Relaxed point defects in SbBrMgNa2 (P4/nmm)

Each is one defect in a periodic cell, named by the atoms that it adds and removes. Nearby atoms may have rearranged, and its site needn't be the most stable one. Unless it was free, the lattice is the bulk crystal's, which may come from another functional.

One interstitial H atom (Br10HMg10Na20Sb10, charge +1), loosely relaxed in r2SCAN:
51
Lattice="-4.5284 -9.0567 0 -9.0567 4.5284 0 -4.5284 0 -13.582" pbc="T T T"
Mg -12.384 -5.698 -13.565
Mg -12.495 3.35 -13.437
Sb -12.463 -3.44 -11.893
Sb -7.915 -3.43 -11.871
Sb -7.923 1.095 -11.898
Sb -7.918 -7.942 -11.82
Sb -12.424 1.062 -11.828
Na -10.169 -5.699 -10.971
Na -14.723 -1.163 -10.954
Na -10.16 -1.177 -10.974
Na -14.69 -5.703 -10.935
Na -5.69 -1.194 -10.923
Na -7.939 -7.954 -8.367
Na -12.475 -3.412 -8.376
Na -7.92 -3.434 -8.365
Na -12.44 1.082 -8.363
Na -7.941 1.097 -8.377
Br -10.184 -5.73 -8.23
Br -5.636 -5.686 -8.202
Br -10.169 -1.199 -8.216
Br -5.663 -1.189 -8.189
Br -10.165 3.341 -8.199
Br -7.892 -7.986 -5.466
Br -7.966 -3.524 -5.464
Br -12.44 -3.438 -5.494
Br -12.408 1.101 -5.466
Br -7.895 1.07 -5.492
Na -10.235 -5.687 -5.377
Na -5.694 -5.689 -5.319
Na -10.206 -1.19 -5.321
Na -5.576 -1.143 -5.321
Na -10.132 3.332 -5.321
Na -12.493 -3.309 -2.755
Na -7.961 0.952 -2.754
Na -3.361 -3.418 -2.711
Na -7.842 -3.332 -2.726
Na -3.266 0.965 -2.721
Sb -10.337 -5.71 -1.943
H -8.531 -5.705 -1.922
Sb -5.665 -5.692 -1.828
Sb -10.187 -1.186 -1.824
Sb -5.608 -1.165 -1.84
Sb -10.039 3.334 -1.804
Mg -5.636 -3.418 -0.056
Mg -7.909 -1.179 -0.062
Mg -3.339 -1.183 -0.06
Mg -5.623 -7.962 -0.047
Mg -3.393 -5.685 -0.041
Mg -10.218 -3.407 -0.034
Mg -10.158 1.066 -0.032
Mg -5.669 1.052 -0.042

One interstitial H atom (Br10HMg10Na20Sb10, charge -1), loosely relaxed in r2SCAN:
51
Lattice="-4.5284 -9.0567 0 -9.0567 4.5284 0 -4.5284 0 -13.582" pbc="T T T"
Mg -10.191 -3.397 -13.578
Mg -14.713 0.952 -13.551
Mg -7.743 -5.659 -13.545
Mg -14.724 -3.214 -13.542
Mg -12.633 -1.138 -13.545
H -14.73 -1.144 -12.798
Sb -7.963 -7.95 -11.791
Sb -12.425 -3.428 -11.792
Sb -7.954 -3.368 -11.801
Sb -7.93 1.137 -11.822
Sb -12.421 1.154 -11.793
Na -10.149 -5.665 -10.982
Na -14.711 -5.632 -10.974
Na -5.676 -1.157 -10.979
Na -10.206 -1.138 -10.979
Na -14.726 -1.132 -10.808
Na -7.953 -7.927 -8.372
Na -12.436 -3.418 -8.383
Na -7.938 -3.382 -8.381
Na -7.917 1.14 -8.414
Na -12.459 1.159 -8.382
Br -10.178 -5.65 -8.169
Br -10.196 -1.124 -8.168
Br -5.681 -1.121 -8.169
Br -10.205 3.395 -8.168
Br -5.656 -5.671 -8.075
Br -12.496 -3.455 -5.466
Br -7.882 -3.448 -5.464
Br -12.485 1.192 -5.464
Br -7.866 1.172 -5.48
Br -7.932 -7.936 -5.444
Na -10.182 -1.145 -5.267
Na -10.191 -5.671 -5.207
Na -5.658 -5.665 -5.159
Na -5.665 -1.142 -5.209
Na -10.188 3.387 -5.21
Na -12.445 -3.377 -2.659
Na -7.933 -3.377 -2.659
Na -3.39 -3.393 -2.653
Na -7.945 1.119 -2.661
Na -3.394 1.131 -2.647
Sb -10.189 -1.133 -2.095
Sb -5.638 -5.661 -1.758
Sb -10.195 -5.633 -1.763
Sb -5.686 -1.133 -1.759
Sb -10.184 3.368 -1.765
Mg -5.651 -7.922 -0.012
Mg -7.933 -5.646 -0.012
Mg -3.392 -1.145 -0.012
Mg -5.676 1.128 -0.013
Mg -7.927 3.397 0.001

One interstitial H atom (Br10HMg10Na20Sb10, atomic moments summing to 0.4 μB), relaxed in r2SCAN:
51
Lattice="-4.5284 -9.0567 0 -9.0567 4.5284 0 -4.5284 0 -13.582" pbc="T T T"
Mg -12.533 3.368 -13.558
Sb -12.444 -3.454 -11.895
Sb -7.929 1.119 -11.905
Sb -7.926 -7.948 -11.804
Sb -7.91 -3.419 -11.822
Sb -12.451 1.082 -11.832
Na -14.696 -5.705 -10.983
Na -10.197 -5.694 -10.984
Na -14.683 -1.177 -10.968
Na -10.176 -1.172 -10.981
Na -5.68 -1.164 -10.96
Na -7.94 -7.96 -8.391
Na -12.455 -3.441 -8.413
Na -7.928 -3.439 -8.391
Na -12.452 1.085 -8.408
Na -7.93 1.096 -8.399
Br -10.2 -5.719 -8.205
Br -5.637 -5.708 -8.188
Br -10.179 -1.184 -8.2
Br -5.668 -1.174 -8.181
Br -10.164 3.343 -8.201
Br -7.901 -7.976 -5.477
Br -7.941 -3.503 -5.467
Br -12.44 -3.448 -5.489
Br -12.418 1.099 -5.488
Br -7.913 1.077 -5.48
Na -10.22 -5.683 -5.294
Na -5.673 -5.694 -5.265
Na -10.202 -1.204 -5.278
Na -5.604 -1.147 -5.265
Na -10.158 3.337 -5.279
Na -7.898 -3.461 -2.687
Na -12.471 -3.402 -2.704
Na -3.369 -3.417 -2.705
Na -7.969 1.059 -2.7
Na -3.363 1.062 -2.704
H -8.124 -5.867 -2.07
Sb -10.354 -5.685 -1.828
Sb -5.517 -5.681 -1.816
Sb -10.164 -1.178 -1.819
Sb -5.656 -1.163 -1.833
Sb -10.204 3.35 -1.825
Mg -5.632 -7.946 -0.052
Mg -7.908 -5.699 -0.122
Mg -7.915 -1.179 -0.057
Mg -3.395 -1.167 -0.057
Mg -5.696 1.099 -0.054
Mg -3.335 -5.685 -0.007
Mg -10.218 -3.445 -0.041
Mg -5.618 -3.434 -0.049
Mg -10.186 1.089 -0.037
